Relaxed structures from a DFT study of B on Si's site next to a vacancy of Si in SiGe (F-43m); an ordered alloy

They can include metastable forms, forms that only their symmetry keeps from distorting, and reference structures, such as a clean host or a free molecule. Many lattices were held, and may come from another functional. Learned potentials proposed many of the starting structures, and made any amorphous part.

A supercell with the defect (1 B, 32 Ge and 30 Si atoms, charge -1, net moment 2 μB), relaxed in HSE06:
63
Lattice="-0.0001 0 -11.0936 11.0935 0 0.0001 0 -11.0935 0" pbc="T T T"
Si 1.377 -9.74 -9.754
Si 1.394 -4.148 -9.769
Si 4.149 -1.395 -9.77
Si 9.74 -1.376 -9.753
Si 6.932 -9.7 -9.71
Si 4.162 -6.915 -9.739
Si 9.7 -6.933 -9.71
Si 6.916 -4.162 -9.739
Ge 0.003 -8.332 -8.337
Ge 5.543 -8.309 -8.326
Ge 2.783 -5.529 -8.341
Ge 8.309 -5.543 -8.326
Ge 5.53 -2.783 -8.34
Ge 11.091 -2.761 -8.324
Ge 2.761 0.001 -8.326
Ge 8.332 -0.002 -8.337
Si 4.171 -9.705 -6.926
Si 9.71 -9.71 -6.936
Si 1.388 -6.925 -6.934
Si 6.927 -6.927 -6.932
Si 4.155 -4.155 -6.927
Si 9.705 -4.171 -6.926
Si 1.398 -1.398 -6.922
Si 6.925 -1.388 -6.934
Ge 2.772 -8.32 -5.517
Ge 8.32 -8.319 -5.548
Ge 0.024 -5.519 -5.513
Ge 5.545 -5.544 -5.531
Ge 2.781 -2.78 -5.512
Ge 8.32 -2.772 -5.517
Ge 0.002 -0.001 -5.538
Ge 5.519 -0.024 -5.513
Si 6.927 -9.713 -4.162
Si 9.713 -6.927 -4.162
Si 1.407 -9.745 -4.123
Si 4.139 -6.883 -4.113
Si 1.419 -4.143 -4.074
Si 6.884 -4.138 -4.114
Si 4.143 -1.418 -4.074
Si 9.745 -1.406 -4.123
Ge 0.01 -8.322 -2.781
Ge 5.525 -8.332 -2.782
Ge 8.332 -5.525 -2.782
Ge 8.322 -0.01 -2.781
Ge 2.88 -5.422 -2.628
Ge 5.423 -2.88 -2.629
Ge 0.137 -2.645 -2.645
Ge 2.646 -0.137 -2.645
Si 4.11 -9.738 -1.406
Si 9.742 -9.741 -1.38
Si 1.409 -6.904 -1.402
Si 6.937 -6.937 -1.405
Si 9.739 -4.11 -1.405
B 1.353 -1.352 -1.437
Si 6.905 -1.409 -1.402
Ge 5.532 -5.531 -0.063
Ge 2.466 -2.467 -0.065
Ge 0.125 -0.125 -0.126
Ge 5.552 -11.077 -0.019
Ge 2.768 -8.318 -0.005
Ge 8.337 -8.337 -0.008
Ge 11.078 -5.552 -0.019
Ge 8.319 -2.768 -0.005

A supercell with the defect (1 B, 32 Ge and 30 Si atoms, charge -1, net moment 2 μB), relaxed in PBEsol:
63
Lattice="-0.0001 0 -11.0936 11.0935 0 0.0001 0 -11.0935 0" pbc="T T T"
Ge 2.781 -8.309 -11.07
Ge 8.302 -2.796 -11.081
Si 4.256 -6.846 -9.816
Si 6.845 -4.244 -9.827
Si 1.42 -4.148 -9.78
Si 4.142 -1.417 -9.782
Si 9.747 -1.393 -9.754
Si 1.385 -9.751 -9.749
Si 6.938 -9.69 -9.703
Si 9.695 -6.933 -9.705
Ge 2.796 -5.548 -8.36
Ge 8.268 -5.52 -8.355
Ge 5.54 -2.804 -8.365
Ge 5.514 -8.286 -8.346
Ge 11.092 -8.332 -8.34
Ge 0.004 -2.776 -8.327
Ge 2.77 -0.009 -8.323
Ge 8.335 -0.005 -8.344
Si 4.179 -9.7 -6.929
Si 9.714 -9.713 -6.934
Si 1.398 -6.929 -6.936
Si 6.93 -6.928 -6.938
Si 4.168 -4.16 -6.929
Si 9.703 -4.185 -6.931
Si 1.41 -1.41 -6.916
Si 6.934 -1.397 -6.942
Ge 2.777 -8.318 -5.509
Ge 8.319 -8.315 -5.548
Ge 0.024 -5.516 -5.51
Ge 5.544 -5.546 -5.52
Ge 2.779 -2.78 -5.487
Ge 8.314 -2.778 -5.515
Ge 0.003 -0.005 -5.536
Ge 5.52 -0.023 -5.514
Si 6.939 -9.711 -4.154
Si 9.719 -6.929 -4.153
Si 1.42 -9.752 -4.115
Si 4.138 -6.876 -4.086
Si 1.442 -4.17 -4.05
Si 6.884 -4.139 -4.089
Si 9.758 -1.42 -4.117
Si 4.196 -1.436 -4.049
Ge 0.012 -8.324 -2.771
Ge 5.545 -8.313 -2.757
Ge 8.321 -5.542 -2.758
Ge 8.324 -0.011 -2.774
Ge 2.921 -5.392 -2.554
Ge 5.387 -2.934 -2.561
Ge 0.144 -2.649 -2.636
Ge 2.648 -0.147 -2.641
Si 4.13 -9.734 -1.399
Si 9.746 -9.744 -1.356
Si 1.419 -6.913 -1.384
Si 9.744 -4.111 -1.403
B 1.365 -1.352 -1.438
Si 6.91 -1.426 -1.397
Si 6.885 -6.862 -1.322
Ge 5.254 -5.278 -0.357
Ge 2.514 -2.516 -0.142
Ge 0.131 -0.141 -0.132
Ge 5.556 -11.084 -0.01
Ge 8.309 -8.314 -0.023
Ge 11.076 -5.553 -0.01

A supercell with the defect (1 B, 32 Ge and 30 Si atoms, charge -1, net moment 2 μB), relaxed in RPBE:
63
Lattice="-0.0001 0 -11.0936 11.0935 0 0.0001 0 -11.0935 0" pbc="T T T"
Ge 2.773 -8.319 -11.092
Ge 8.322 -2.771 -11.092
Si 4.177 -6.86 -9.799
Si 6.865 -4.174 -9.796
Si 1.403 -4.146 -9.771
Si 4.147 -1.405 -9.772
Si 1.379 -9.745 -9.749
Si 6.931 -9.689 -9.707
Si 9.689 -6.931 -9.707
Si 9.746 -1.378 -9.748
Ge 5.527 -8.277 -8.352
Ge 8.278 -5.528 -8.351
Ge 8.33 -11.092 -8.34
Ge 11.092 -8.331 -8.34
Ge 2.788 -5.531 -8.349
Ge 0.003 -2.763 -8.32
Ge 5.532 -2.786 -8.348
Ge 2.763 -0.003 -8.321
Si 4.179 -9.699 -6.931
Si 9.713 -9.713 -6.934
Si 1.393 -6.928 -6.938
Si 6.922 -6.923 -6.937
Si 4.157 -4.156 -6.926
Si 9.698 -4.178 -6.931
Si 1.409 -1.408 -6.91
Si 6.928 -1.391 -6.936
Ge 8.317 -8.317 -5.556
Ge 2.77 -8.32 -5.516
Ge 0.035 -5.517 -5.509
Ge 5.544 -5.543 -5.524
Ge 2.789 -2.789 -5.49
Ge 8.321 -2.77 -5.515
Ge 0.004 -0.004 -5.538
Ge 5.515 -0.036 -5.506
Si 6.931 -9.717 -4.165
Si 9.718 -6.932 -4.165
Si 1.418 -9.756 -4.118
Si 4.136 -6.883 -4.101
Si 6.886 -4.136 -4.102
Si 9.756 -1.417 -4.118
Si 1.445 -4.164 -4.042
Si 4.164 -1.448 -4.038
Ge 0.011 -8.329 -2.785
Ge 5.532 -8.334 -2.784
Ge 8.336 -5.532 -2.784
Ge 8.328 -0.011 -2.784
Ge 2.931 -5.417 -2.552
Ge 0.148 -2.652 -2.636
Ge 2.653 -0.148 -2.635
Ge 5.419 -2.939 -2.547
Si 4.113 -9.739 -1.405
Si 9.738 -9.738 -1.366
Si 1.406 -6.916 -1.393
Si 6.904 -6.902 -1.401
Si 9.741 -4.113 -1.405
B 1.362 -1.362 -1.43
Si 6.917 -1.406 -1.392
Ge 5.388 -5.38 -0.257
Ge 2.502 -2.504 -0.095
Ge 0.134 -0.133 -0.126
Ge 5.554 -11.075 -0.014
Ge 8.318 -8.318 -0.016
Ge 11.075 -5.554 -0.013

A supercell with the defect (1 B, 32 Ge and 30 Si atoms, charge -1, net moment 2 μB), relaxed in r2SCAN:
63
Lattice="-0.0001 0 -11.0936 11.0935 0 0.0001 0 -11.0935 0" pbc="T T T"
Si 1.401 -4.141 -9.776
Si 4.142 -1.402 -9.777
Si 1.378 -9.74 -9.75
Si 6.931 -9.699 -9.711
Si 4.166 -6.914 -9.739
Si 9.699 -6.931 -9.711
Si 6.914 -4.165 -9.738
Si 9.741 -1.377 -9.749
Ge 0.002 -8.33 -8.337
Ge 5.544 -8.307 -8.324
Ge 2.784 -5.524 -8.345
Ge 8.307 -5.544 -8.324
Ge 0 -2.763 -8.323
Ge 5.524 -2.783 -8.345
Ge 2.763 -0.001 -8.324
Ge 8.33 -0.001 -8.337
Si 4.175 -9.706 -6.924
Si 9.712 -9.712 -6.936
Si 1.393 -6.923 -6.938
Si 6.925 -6.925 -6.925
Si 4.153 -4.153 -6.924
Si 9.705 -4.175 -6.924
Si 1.404 -1.404 -6.918
Si 6.923 -1.392 -6.937
Ge 2.774 -8.317 -5.518
Ge 8.32 -8.32 -5.547
Ge 0.026 -5.521 -5.516
Ge 5.541 -5.54 -5.527
Ge 2.782 -2.781 -5.506
Ge 8.317 -2.773 -5.519
Ge 0.003 -0.003 -5.54
Ge 5.52 -0.026 -5.514
Si 6.926 -9.716 -4.162
Si 9.718 -6.926 -4.162
Si 1.408 -9.742 -4.127
Si 4.136 -6.88 -4.108
Si 1.417 -4.144 -4.073
Si 6.882 -4.136 -4.11
Si 4.145 -1.417 -4.071
Si 9.742 -1.407 -4.127
Ge 0.008 -8.324 -2.781
Ge 5.523 -8.333 -2.783
Ge 8.334 -5.523 -2.784
Ge 8.324 -0.008 -2.781
Ge 2.874 -5.422 -2.627
Ge 5.424 -2.876 -2.627
Ge 0.133 -2.643 -2.648
Ge 2.643 -0.132 -2.648
Si 4.106 -9.737 -1.405
Si 9.741 -9.741 -1.375
Si 1.408 -6.906 -1.403
Si 6.941 -6.939 -1.41
Si 9.737 -4.106 -1.405
B 1.355 -1.355 -1.435
Si 6.906 -1.408 -1.403
Ge 5.538 -5.537 -0.063
Ge 2.485 -2.487 -0.086
Ge 0.126 -0.126 -0.122
Ge 5.548 -11.077 -0.02
Ge 2.767 -8.316 -0.003
Ge 8.336 -8.336 -0.007
Ge 11.077 -5.549 -0.019
Ge 8.317 -2.766 -0.003
